Relaxed structures from a DFT study of an adlayer of MoCp on Mo/N-terminated β-Mo2N(001)

They can include metastable forms and reference structures, such as a clean host or a free molecule. Learned potentials proposed many of the starting structures, and made any amorphous part.

A slab (C15H15Mo111N54), relaxed in rev-vdW-DF2 with the first 108 atoms held:
195
Lattice="12.7318 0 0 0 12.7318 0 0 0 30" pbc="T T F"
Mo 2.132 0 6
Mo 6.376 0 6
Mo 10.62 0 6
Mo 2.132 4.244 6
Mo 6.376 4.244 6
Mo 10.62 4.244 6
Mo 2.132 8.488 6
Mo 6.376 8.488 6
Mo 10.62 8.488 6
N 0.01 0 6.094
N 4.254 0 6.094
N 8.498 0 6.094
N 0.01 4.244 6.094
N 4.254 4.244 6.094
N 8.498 4.244 6.094
N 0.01 8.488 6.094
N 4.254 8.488 6.094
N 8.498 8.488 6.094
Mo 0.01 2.122 6.189
Mo 4.254 2.122 6.189
Mo 8.498 2.122 6.189
Mo 0.01 6.366 6.189
Mo 4.254 6.366 6.189
Mo 8.498 6.366 6.189
Mo 0.01 10.61 6.189
Mo 4.254 10.61 6.189
Mo 8.498 10.61 6.189
Mo 2.132 2.122 7.997
Mo 6.376 2.122 7.997
Mo 10.62 2.122 7.997
Mo 2.132 6.366 7.997
Mo 6.376 6.366 7.997
Mo 10.62 6.366 7.997
Mo 2.132 10.61 7.997
Mo 6.376 10.61 7.997
Mo 10.62 10.61 7.997
N 2.132 0 8.091
N 6.376 0 8.091
N 10.62 0 8.091
N 2.132 4.244 8.091
N 6.376 4.244 8.091
N 10.62 4.244 8.091
N 2.132 8.488 8.091
N 6.376 8.488 8.091
N 10.62 8.488 8.091
Mo 0.01 0 8.185
Mo 4.254 0 8.185
Mo 8.498 0 8.185
Mo 0.01 4.244 8.185
Mo 4.254 4.244 8.185
Mo 8.498 4.244 8.185
Mo 0.01 8.488 8.185
Mo 4.254 8.488 8.185
Mo 8.498 8.488 8.185
Mo 0.01 2.122 9.993
Mo 4.254 2.122 9.993
Mo 8.498 2.122 9.993
Mo 0.01 6.366 9.993
Mo 4.254 6.366 9.993
Mo 8.498 6.366 9.993
Mo 0.01 10.61 9.993
Mo 4.254 10.61 9.993
Mo 8.498 10.61 9.993
N 2.132 2.122 10.088
N 6.376 2.122 10.088
N 10.62 2.122 10.088
N 2.132 6.366 10.088
N 6.376 6.366 10.088
N 10.62 6.366 10.088
N 2.132 10.61 10.088
N 6.376 10.61 10.088
N 10.62 10.61 10.088
Mo 2.132 0 10.182
Mo 6.376 0 10.182
Mo 10.62 0 10.182
Mo 2.132 4.244 10.182
Mo 6.376 4.244 10.182
Mo 10.62 4.244 10.182
Mo 2.132 8.488 10.182
Mo 6.376 8.488 10.182
Mo 10.62 8.488 10.182
Mo 0.01 0 11.99
Mo 4.254 0 11.99
Mo 8.498 0 11.99
Mo 0.01 4.244 11.99
Mo 4.254 4.244 11.99
Mo 8.498 4.244 11.99
Mo 0.01 8.488 11.99
Mo 4.254 8.488 11.99
Mo 8.498 8.488 11.99
N 0.01 2.122 12.084
N 4.254 2.122 12.084
N 8.498 2.122 12.084
N 0.01 6.366 12.084
N 4.254 6.366 12.084
N 8.498 6.366 12.084
N 0.01 10.61 12.084
N 4.254 10.61 12.084
N 8.498 10.61 12.084
Mo 2.132 2.122 12.178
Mo 6.376 2.122 12.178
Mo 10.62 2.122 12.178
Mo 2.132 6.366 12.178
Mo 6.376 6.366 12.178
Mo 10.62 6.366 12.178
Mo 2.132 10.61 12.178
Mo 6.376 10.61 12.178
Mo 10.62 10.61 12.178
Mo 10.634 8.505 13.922
N 0.006 4.243 14.036
N 8.497 4.245 14.05
N 4.254 8.488 14.041
N 4.251 12.722 14.046
N 8.502 12.723 14.044
Mo 10.632 0.068 14.085
N 4.249 4.248 14.057
Mo 10.63 4.187 14.079
Mo 2.116 4.281 14.14
N 0.011 8.476 14.079
Mo 2.123 8.484 14.138
Mo 6.384 8.489 14.132
N 8.514 8.484 14.08
N 0.006 12.727 14.051
Mo 2.118 12.709 14.13
Mo 6.377 12.706 14.145
Mo 12.72 2.118 14.219
Mo 6.373 4.266 14.155
Mo 0.049 6.358 14.248
Mo 4.296 6.361 14.237
Mo 8.43 6.37 14.242
Mo 4.322 10.609 14.232
Mo 8.425 10.589 14.247
Mo 4.234 2.121 14.253
Mo 8.546 2.118 14.258
Mo 0.024 10.6 14.258
Mo 2.168 2.125 15.943
Mo 4.285 0.024 16.037
Mo 8.477 0.002 16.034
Mo 6.37 2.122 15.954
Mo 10.592 2.112 15.971
Mo 8.461 4.242 16.044
Mo 6.367 6.365 15.981
Mo 4.275 8.457 16.033
N 10.616 8.472 15.953
Mo 6.361 10.601 15.978
Mo 4.275 4.22 16.053
Mo 0.004 4.301 16.09
Mo 10.647 6.334 16.061
Mo 2.06 6.365 16.09
Mo 8.446 8.425 16.128
Mo 2.118 10.635 16.08
Mo 10.665 10.611 16.076
Mo 12.687 12.634 16.085
N 10.575 0.037 16.247
N 2.14 0.054 16.241
N 10.589 4.187 16.209
Mo 0.128 8.464 16.183
N 2.165 4.22 16.266
N 6.374 4.248 16.337
N 2.229 8.486 16.287
N 6.348 8.483 16.348
N 6.378 12.725 16.324
Mo 12.642 10.514 17.835
Mo 12.5 6.438 17.86
H 0.192 3.31 18.026
Mo 10.461 8.608 17.979
H 3.058 10.897 18.009
C 2.061 10.83 18.526
C 0.081 4.287 18.563
H 7.426 8.184 18.603
H 8.344 10.736 18.733
H 1.498 0.274 18.773
H 2.227 4.904 18.91
H 10.605 4.313 19.008
C 8.37 8.511 19.038
C 1.315 11.965 19.024
C 1.172 5.043 19.133
H 1.989 8.652 19.087
C 11.595 4.721 19.195
C 1.602 9.658 19.226
C 8.822 9.863 19.169
C 9.277 7.683 19.772
H 9.197 6.604 19.866
C 9.996 9.863 19.965
C 0.386 11.473 19.978
C 11.935 5.75 20.109
C 0.613 5.951 20.069
C 0.562 10.063 20.099
H 10.551 10.747 20.259
C 10.269 8.522 20.353
H 12.399 12.079 20.526
H 1.166 6.683 20.656
H 11.244 6.252 20.773
H 0.002 9.409 20.757
H 11.076 8.21 21.006

A slab (C20H20Mo112N54), relaxed in rev-vdW-DF2 with the first 108 atoms held:
206
Lattice="12.7318 0 0 0 12.7318 0 0 0 30" pbc="T T F"
Mo 2.132 0 6
Mo 6.376 0 6
Mo 10.62 0 6
Mo 2.132 4.244 6
Mo 6.376 4.244 6
Mo 10.62 4.244 6
Mo 2.132 8.488 6
Mo 6.376 8.488 6
Mo 10.62 8.488 6
N 0.01 0 6.094
N 4.254 0 6.094
N 8.498 0 6.094
N 0.01 4.244 6.094
N 4.254 4.244 6.094
N 8.498 4.244 6.094
N 0.01 8.488 6.094
N 4.254 8.488 6.094
N 8.498 8.488 6.094
Mo 0.01 2.122 6.189
Mo 4.254 2.122 6.189
Mo 8.498 2.122 6.189
Mo 0.01 6.366 6.189
Mo 4.254 6.366 6.189
Mo 8.498 6.366 6.189
Mo 0.01 10.61 6.189
Mo 4.254 10.61 6.189
Mo 8.498 10.61 6.189
Mo 2.132 2.122 7.997
Mo 6.376 2.122 7.997
Mo 10.62 2.122 7.997
Mo 2.132 6.366 7.997
Mo 6.376 6.366 7.997
Mo 10.62 6.366 7.997
Mo 2.132 10.61 7.997
Mo 6.376 10.61 7.997
Mo 10.62 10.61 7.997
N 2.132 0 8.091
N 6.376 0 8.091
N 10.62 0 8.091
N 2.132 4.244 8.091
N 6.376 4.244 8.091
N 10.62 4.244 8.091
N 2.132 8.488 8.091
N 6.376 8.488 8.091
N 10.62 8.488 8.091
Mo 0.01 0 8.185
Mo 4.254 0 8.185
Mo 8.498 0 8.185
Mo 0.01 4.244 8.185
Mo 4.254 4.244 8.185
Mo 8.498 4.244 8.185
Mo 0.01 8.488 8.185
Mo 4.254 8.488 8.185
Mo 8.498 8.488 8.185
Mo 0.01 2.122 9.993
Mo 4.254 2.122 9.993
Mo 8.498 2.122 9.993
Mo 0.01 6.366 9.993
Mo 4.254 6.366 9.993
Mo 8.498 6.366 9.993
Mo 0.01 10.61 9.993
Mo 4.254 10.61 9.993
Mo 8.498 10.61 9.993
N 2.132 2.122 10.088
N 6.376 2.122 10.088
N 10.62 2.122 10.088
N 2.132 6.366 10.088
N 6.376 6.366 10.088
N 10.62 6.366 10.088
N 2.132 10.61 10.088
N 6.376 10.61 10.088
N 10.62 10.61 10.088
Mo 2.132 0 10.182
Mo 6.376 0 10.182
Mo 10.62 0 10.182
Mo 2.132 4.244 10.182
Mo 6.376 4.244 10.182
Mo 10.62 4.244 10.182
Mo 2.132 8.488 10.182
Mo 6.376 8.488 10.182
Mo 10.62 8.488 10.182
Mo 0.01 0 11.99
Mo 4.254 0 11.99
Mo 8.498 0 11.99
Mo 0.01 4.244 11.99
Mo 4.254 4.244 11.99
Mo 8.498 4.244 11.99
Mo 0.01 8.488 11.99
Mo 4.254 8.488 11.99
Mo 8.498 8.488 11.99
N 0.01 2.122 12.084
N 4.254 2.122 12.084
N 8.498 2.122 12.084
N 0.01 6.366 12.084
N 4.254 6.366 12.084
N 8.498 6.366 12.084
N 0.01 10.61 12.084
N 4.254 10.61 12.084
N 8.498 10.61 12.084
Mo 2.132 2.122 12.178
Mo 6.376 2.122 12.178
Mo 10.62 2.122 12.178
Mo 2.132 6.366 12.178
Mo 6.376 6.366 12.178
Mo 10.62 6.366 12.178
Mo 2.132 10.61 12.178
Mo 6.376 10.61 12.178
Mo 10.62 10.61 12.178
Mo 10.614 4.174 13.937
N 0.013 0.006 14.039
N 4.249 8.485 14.044
Mo 10.62 8.567 14.037
N 8.494 12.729 14.03
N 4.247 0.004 14.055
N 0.002 4.246 14.066
N 4.246 4.249 14.052
N 8.492 4.241 14.07
Mo 6.37 4.292 14.136
N 0.005 8.491 14.051
N 8.494 8.488 14.06
Mo 6.359 12.705 14.092
Mo 10.618 12.72 14.097
Mo 2.147 0.023 14.153
Mo 8.543 2.13 14.226
Mo 12.708 2.13 14.234
Mo 2.134 4.242 14.163
Mo 0.109 6.368 14.228
Mo 4.249 6.384 14.228
Mo 8.417 6.361 14.228
Mo 2.108 8.466 14.165
Mo 6.396 8.466 14.169
Mo 4.269 10.596 14.245
Mo 8.513 10.619 14.247
Mo 12.721 10.623 14.244
Mo 4.261 2.122 14.277
Mo 8.546 -0.001 16.016
Mo 12.729 0.008 16.021
Mo 10.622 2.161 16.013
N 10.647 4.271 15.976
Mo 4.272 8.516 16.03
Mo 2.119 10.607 15.961
Mo 6.391 10.628 15.979
Mo 10.602 10.64 15.959
Mo 4.247 0.007 16.095
Mo 2.151 2.118 16.071
Mo 6.394 2.111 16.068
Mo 4.252 4.223 16.084
Mo 0.117 4.326 16.12
Mo 2.025 6.372 16.05
Mo 6.437 6.381 16.079
Mo 10.62 6.38 16.059
Mo 0.045 8.429 16.112
Mo 8.516 8.409 16.104
N 10.637 8.61 16.134
Mo 8.451 4.313 16.153
N 6.441 12.687 16.228
N 10.634 0.032 16.311
N 2.183 4.272 16.318
N 6.39 4.267 16.288
N 2.191 8.508 16.315
N 6.374 8.535 16.307
N 2.108 12.683 16.291
Mo 4.494 2.117 17.674
Mo 8.807 6.269 17.934
Mo 10.723 4.008 18.009
Mo 12.179 6.352 17.991
H 5.605 6.514 18.05
H 0.38 9.367 18.096
H 1.402 2.207 18.164
C 6.616 6.504 18.538
C 2.415 2.163 18.625
H 9.644 1.165 18.715
H 12.323 1.413 18.702
C 0.175 8.431 18.669
H 7.061 8.709 18.794
H 2.226 7.525 18.933
H 2.827 4.351 18.975
H 2.735 12.688 18.981
C 3.066 0.98 19.131
C 3.122 3.315 19.129
H 6.795 4.331 19.097
C 7.289 7.679 19.052
C 10.212 1.976 19.163
C 11.628 2.112 19.16
C 7.139 5.354 19.238
C 1.17 7.524 19.19
H 10.746 8.726 19.193
C 11.672 8.175 19.346
C 4.181 1.409 19.911
C 4.213 2.834 19.912
C 9.671 3.061 19.904
C 11.968 3.277 19.907
C 8.217 7.241 20.032
H 8.614 3.211 20.096
H 0.243 3.627 20.108
C 8.118 5.827 20.16
C 0.527 6.704 20.155
C 11.895 7.097 20.253
H 4.899 0.757 20.401
H 4.951 3.452 20.418
C 10.757 3.854 20.378
H 8.895 7.882 20.592
H 0.996 5.897 20.716
H 8.673 5.229 20.871
H 11.156 6.682 20.93
H 10.688 4.723 21.02

A slab (C20H20Mo112N54), relaxed in rev-vdW-DF2 with the first 108 atoms held:
206
Lattice="12.7318 0 0 0 12.7318 0 0 0 30" pbc="T T F"
Mo 2.132 0 6
Mo 6.376 0 6
Mo 10.62 0 6
Mo 2.132 4.244 6
Mo 6.376 4.244 6
Mo 10.62 4.244 6
Mo 2.132 8.488 6
Mo 6.376 8.488 6
Mo 10.62 8.488 6
N 0.01 0 6.094
N 4.254 0 6.094
N 8.498 0 6.094
N 0.01 4.244 6.094
N 4.254 4.244 6.094
N 8.498 4.244 6.094
N 0.01 8.488 6.094
N 4.254 8.488 6.094
N 8.498 8.488 6.094
Mo 0.01 2.122 6.189
Mo 4.254 2.122 6.189
Mo 8.498 2.122 6.189
Mo 0.01 6.366 6.189
Mo 4.254 6.366 6.189
Mo 8.498 6.366 6.189
Mo 0.01 10.61 6.189
Mo 4.254 10.61 6.189
Mo 8.498 10.61 6.189
Mo 2.132 2.122 7.997
Mo 6.376 2.122 7.997
Mo 10.62 2.122 7.997
Mo 2.132 6.366 7.997
Mo 6.376 6.366 7.997
Mo 10.62 6.366 7.997
Mo 2.132 10.61 7.997
Mo 6.376 10.61 7.997
Mo 10.62 10.61 7.997
N 2.132 0 8.091
N 6.376 0 8.091
N 10.62 0 8.091
N 2.132 4.244 8.091
N 6.376 4.244 8.091
N 10.62 4.244 8.091
N 2.132 8.488 8.091
N 6.376 8.488 8.091
N 10.62 8.488 8.091
Mo 0.01 0 8.185
Mo 4.254 0 8.185
Mo 8.498 0 8.185
Mo 0.01 4.244 8.185
Mo 4.254 4.244 8.185
Mo 8.498 4.244 8.185
Mo 0.01 8.488 8.185
Mo 4.254 8.488 8.185
Mo 8.498 8.488 8.185
Mo 0.01 2.122 9.993
Mo 4.254 2.122 9.993
Mo 8.498 2.122 9.993
Mo 0.01 6.366 9.993
Mo 4.254 6.366 9.993
Mo 8.498 6.366 9.993
Mo 0.01 10.61 9.993
Mo 4.254 10.61 9.993
Mo 8.498 10.61 9.993
N 2.132 2.122 10.088
N 6.376 2.122 10.088
N 10.62 2.122 10.088
N 2.132 6.366 10.088
N 6.376 6.366 10.088
N 10.62 6.366 10.088
N 2.132 10.61 10.088
N 6.376 10.61 10.088
N 10.62 10.61 10.088
Mo 2.132 0 10.182
Mo 6.376 0 10.182
Mo 10.62 0 10.182
Mo 2.132 4.244 10.182
Mo 6.376 4.244 10.182
Mo 10.62 4.244 10.182
Mo 2.132 8.488 10.182
Mo 6.376 8.488 10.182
Mo 10.62 8.488 10.182
Mo 0.01 0 11.99
Mo 4.254 0 11.99
Mo 8.498 0 11.99
Mo 0.01 4.244 11.99
Mo 4.254 4.244 11.99
Mo 8.498 4.244 11.99
Mo 0.01 8.488 11.99
Mo 4.254 8.488 11.99
Mo 8.498 8.488 11.99
N 0.01 2.122 12.084
N 4.254 2.122 12.084
N 8.498 2.122 12.084
N 0.01 6.366 12.084
N 4.254 6.366 12.084
N 8.498 6.366 12.084
N 0.01 10.61 12.084
N 4.254 10.61 12.084
N 8.498 10.61 12.084
Mo 2.132 2.122 12.178
Mo 6.376 2.122 12.178
Mo 10.62 2.122 12.178
Mo 2.132 6.366 12.178
Mo 6.376 6.366 12.178
Mo 10.62 6.366 12.178
Mo 2.132 10.61 12.178
Mo 6.376 10.61 12.178
Mo 10.62 10.61 12.178
Mo 6.367 8.514 13.945
N 0.004 0.001 14.046
N 4.259 0.016 14.036
Mo 10.605 4.277 13.988
N 0.01 8.485 14.045
Mo 2.128 0.012 14.135
Mo 6.396 0.033 14.119
N 0.003 4.243 14.08
N 4.252 4.245 14.053
Mo 6.37 4.167 14.067
N 8.481 4.25 14.052
N 4.237 8.502 14.06
N 8.483 8.486 14.064
Mo 10.626 8.496 14.087
Mo 10.606 12.648 14.092
N 8.497 12.723 14.063
Mo 0.107 2.132 14.237
Mo 4.216 2.117 14.229
Mo 8.444 2.124 14.249
Mo 2.153 4.253 14.159
Mo 4.229 6.386 14.238
Mo 8.583 6.378 14.232
Mo 12.689 6.351 14.249
Mo 2.14 8.474 14.157
Mo 4.239 10.623 14.233
Mo 8.529 10.588 14.26
Mo 12.708 10.612 14.26
Mo 0.037 0.022 16.04
Mo 2.141 2.114 15.981
Mo 6.392 2.105 16.046
N 10.637 4.208 16.006
Mo 6.331 6.383 16.043
Mo 0 8.491 16.033
N 6.377 8.48 15.965
Mo 2.106 10.634 15.967
Mo 6.364 10.586 16.031
Mo 10.617 10.599 15.991
Mo 4.257 12.684 16.021
Mo 8.531 0.088 16.106
Mo 10.56 2.085 16.097
Mo 0.105 4.217 16.119
Mo 8.415 4.214 16.11
Mo 4.287 4.382 16.083
Mo 10.619 6.319 16.05
Mo 2.182 6.367 16.093
Mo 4.156 8.515 16.114
Mo 8.618 8.466 16.098
N 6.364 4.23 16.212
N 10.666 12.65 16.246
N 2.151 0.007 16.321
N 2.181 4.198 16.339
N 2.067 8.542 16.322
N 10.669 8.459 16.339
N 6.371 12.68 16.273
Mo 4.537 6.599 17.847
H 5.403 2.072 17.932
Mo 8.612 2.267 17.862
Mo 6.732 8.535 17.933
Mo 10.892 4.091 17.975
H 1.381 6.223 18.065
C 6.397 2.136 18.458
C 2.391 6.338 18.543
H 9.677 9.186 18.637
H 1.066 4.264 18.825
H 6.574 4.356 18.829
H 2.422 8.557 18.947
H 6.804 12.705 18.897
H 3.049 4.197 18.962
C 7.04 1.014 19.095
C 6.906 3.344 19.062
C 3.168 5.263 19.135
C 2.842 7.573 19.138
C 8.708 8.979 19.088
C 0.074 4.199 19.244
H 8.741 6.748 19.32
H 12.532 1.978 19.412
H 7.842 11.026 19.36
C 8.245 7.696 19.522
C 7.751 9.956 19.509
C 12.156 2.979 19.601
H 12.201 6.344 19.578
C 11.979 5.285 19.681
C 7.853 2.958 20.042
C 7.95 1.534 20.052
C 4.079 5.851 20.055
C 3.874 7.261 20.058
C 10.937 3.308 20.245
C 7.015 7.882 20.205
C 6.7 9.275 20.186
C 10.819 4.728 20.283
H 4.81 5.305 20.648
H 5.819 9.746 20.614
H 8.607 0.941 20.685
H 10.256 2.586 20.675
H 8.396 3.642 20.684
H 9.996 5.296 20.711
H 6.435 7.092 20.668
H 4.399 7.981 20.674

A slab (C20H20Mo112N54), relaxed in rev-vdW-DF2 with the first 108 atoms held:
206
Lattice="12.7318 0 0 0 12.7318 0 0 0 30" pbc="T T F"
Mo 2.132 0 6
Mo 6.376 0 6
Mo 10.62 0 6
Mo 2.132 4.244 6
Mo 6.376 4.244 6
Mo 10.62 4.244 6
Mo 2.132 8.488 6
Mo 6.376 8.488 6
Mo 10.62 8.488 6
N 0.01 0 6.094
N 4.254 0 6.094
N 8.498 0 6.094
N 0.01 4.244 6.094
N 4.254 4.244 6.094
N 8.498 4.244 6.094
N 0.01 8.488 6.094
N 4.254 8.488 6.094
N 8.498 8.488 6.094
Mo 0.01 2.122 6.189
Mo 4.254 2.122 6.189
Mo 8.498 2.122 6.189
Mo 0.01 6.366 6.189
Mo 4.254 6.366 6.189
Mo 8.498 6.366 6.189
Mo 0.01 10.61 6.189
Mo 4.254 10.61 6.189
Mo 8.498 10.61 6.189
Mo 2.132 2.122 7.997
Mo 6.376 2.122 7.997
Mo 10.62 2.122 7.997
Mo 2.132 6.366 7.997
Mo 6.376 6.366 7.997
Mo 10.62 6.366 7.997
Mo 2.132 10.61 7.997
Mo 6.376 10.61 7.997
Mo 10.62 10.61 7.997
N 2.132 0 8.091
N 6.376 0 8.091
N 10.62 0 8.091
N 2.132 4.244 8.091
N 6.376 4.244 8.091
N 10.62 4.244 8.091
N 2.132 8.488 8.091
N 6.376 8.488 8.091
N 10.62 8.488 8.091
Mo 0.01 0 8.185
Mo 4.254 0 8.185
Mo 8.498 0 8.185
Mo 0.01 4.244 8.185
Mo 4.254 4.244 8.185
Mo 8.498 4.244 8.185
Mo 0.01 8.488 8.185
Mo 4.254 8.488 8.185
Mo 8.498 8.488 8.185
Mo 0.01 2.122 9.993
Mo 4.254 2.122 9.993
Mo 8.498 2.122 9.993
Mo 0.01 6.366 9.993
Mo 4.254 6.366 9.993
Mo 8.498 6.366 9.993
Mo 0.01 10.61 9.993
Mo 4.254 10.61 9.993
Mo 8.498 10.61 9.993
N 2.132 2.122 10.088
N 6.376 2.122 10.088
N 10.62 2.122 10.088
N 2.132 6.366 10.088
N 6.376 6.366 10.088
N 10.62 6.366 10.088
N 2.132 10.61 10.088
N 6.376 10.61 10.088
N 10.62 10.61 10.088
Mo 2.132 0 10.182
Mo 6.376 0 10.182
Mo 10.62 0 10.182
Mo 2.132 4.244 10.182
Mo 6.376 4.244 10.182
Mo 10.62 4.244 10.182
Mo 2.132 8.488 10.182
Mo 6.376 8.488 10.182
Mo 10.62 8.488 10.182
Mo 0.01 0 11.99
Mo 4.254 0 11.99
Mo 8.498 0 11.99
Mo 0.01 4.244 11.99
Mo 4.254 4.244 11.99
Mo 8.498 4.244 11.99
Mo 0.01 8.488 11.99
Mo 4.254 8.488 11.99
Mo 8.498 8.488 11.99
N 0.01 2.122 12.084
N 4.254 2.122 12.084
N 8.498 2.122 12.084
N 0.01 6.366 12.084
N 4.254 6.366 12.084
N 8.498 6.366 12.084
N 0.01 10.61 12.084
N 4.254 10.61 12.084
N 8.498 10.61 12.084
Mo 2.132 2.122 12.178
Mo 6.376 2.122 12.178
Mo 10.62 2.122 12.178
Mo 2.132 6.366 12.178
Mo 6.376 6.366 12.178
Mo 10.62 6.366 12.178
Mo 2.132 10.61 12.178
Mo 6.376 10.61 12.178
Mo 10.62 10.61 12.178
Mo 10.623 4.187 13.938
N 0.003 0.002 14.044
N 8.499 0.002 14.048
N 0.002 8.49 14.048
Mo 10.616 8.556 13.977
N 4.248 12.728 14.047
Mo 6.382 0.02 14.09
N -0.001 4.248 14.07
Mo 2.124 4.256 14.149
N 4.255 4.251 14.053
N 8.496 4.251 14.062
N 4.254 8.486 14.061
N 8.5 8.504 14.067
Mo 2.131 12.728 14.146
Mo 10.603 12.722 14.117
Mo 8.498 2.138 14.22
Mo 6.391 4.272 14.162
Mo 0.107 6.369 14.231
Mo 4.249 6.372 14.236
Mo 8.421 6.358 14.217
Mo 2.099 8.478 14.183
Mo 6.411 8.45 14.203
Mo 0.037 10.618 14.229
Mo 4.173 10.603 14.232
Mo 0.003 2.126 14.256
Mo 4.26 2.123 14.254
Mo 8.535 10.617 14.273
Mo 0.021 0.004 16.026
Mo 2.141 2.121 15.963
Mo 6.347 2.1 15.954
Mo 10.616 2.158 15.993
Mo 4.257 4.24 16.043
N 10.639 4.263 15.979
Mo 4.265 8.499 16.049
N 10.668 8.542 16.05
Mo 2.139 10.616 15.976
Mo 6.354 10.637 16.023
Mo 10.569 10.607 16.013
Mo 4.209 12.728 16.041
Mo 0.13 4.33 16.118
Mo 8.446 4.294 16.122
Mo 2.031 6.349 16.063
Mo 6.419 6.346 16.102
Mo 10.636 6.397 16.101
Mo 0.083 8.44 16.112
Mo 8.543 12.685 16.079
N 6.335 0.033 16.207
Mo 8.516 8.408 16.175
N 2.113 0.001 16.337
N 10.653 0.034 16.274
N 6.347 4.187 16.319
N 2.202 8.512 16.337
N 6.324 8.461 16.334
N 2.208 4.211 16.352
Mo 8.33 10.483 17.678
Mo 10.858 4.084 18.015
H 5.573 6.228 18.032
Mo 8.802 6.205 17.974
Mo 12.237 6.42 18.006
H 0.203 9.512 17.986
H 8.59 0.802 18.296
H 10.739 1.067 18.605
H 0.457 2.158 18.61
C 6.574 6.221 18.55
C 0.053 8.578 18.593
C 8.449 12.527 18.732
H 6.871 4.018 18.932
H 6.205 12.389 18.861
H 2.161 7.869 18.967
H 6.865 8.398 18.99
H 10.58 8.686 19
C 11.005 2.001 19.081
C 12.311 2.567 19.105
C 7.158 5.044 19.146
C 7.178 11.973 19.108
C 7.141 7.37 19.2
C 1.104 7.806 19.209
C 11.548 8.246 19.24
H 10.551 11.843 19.239
C 9.478 11.685 19.294
C 10.152 2.838 19.865
C 12.273 3.743 19.904
C 7.424 10.799 19.869
H 9.094 2.667 20.049
C 8.831 10.625 19.994
H 0.401 4.356 20.148
C 8.088 5.481 20.127
C 8.095 6.908 20.142
C 0.506 7.002 20.207
C 11.838 7.251 20.224
H 6.66 10.151 20.292
C 10.945 3.902 20.387
H 9.333 9.829 20.537
H 8.651 4.841 20.793
H 1.034 6.296 20.844
H 8.716 7.533 20.781
H 11.117 6.795 20.895
H 10.617 4.686 21.059
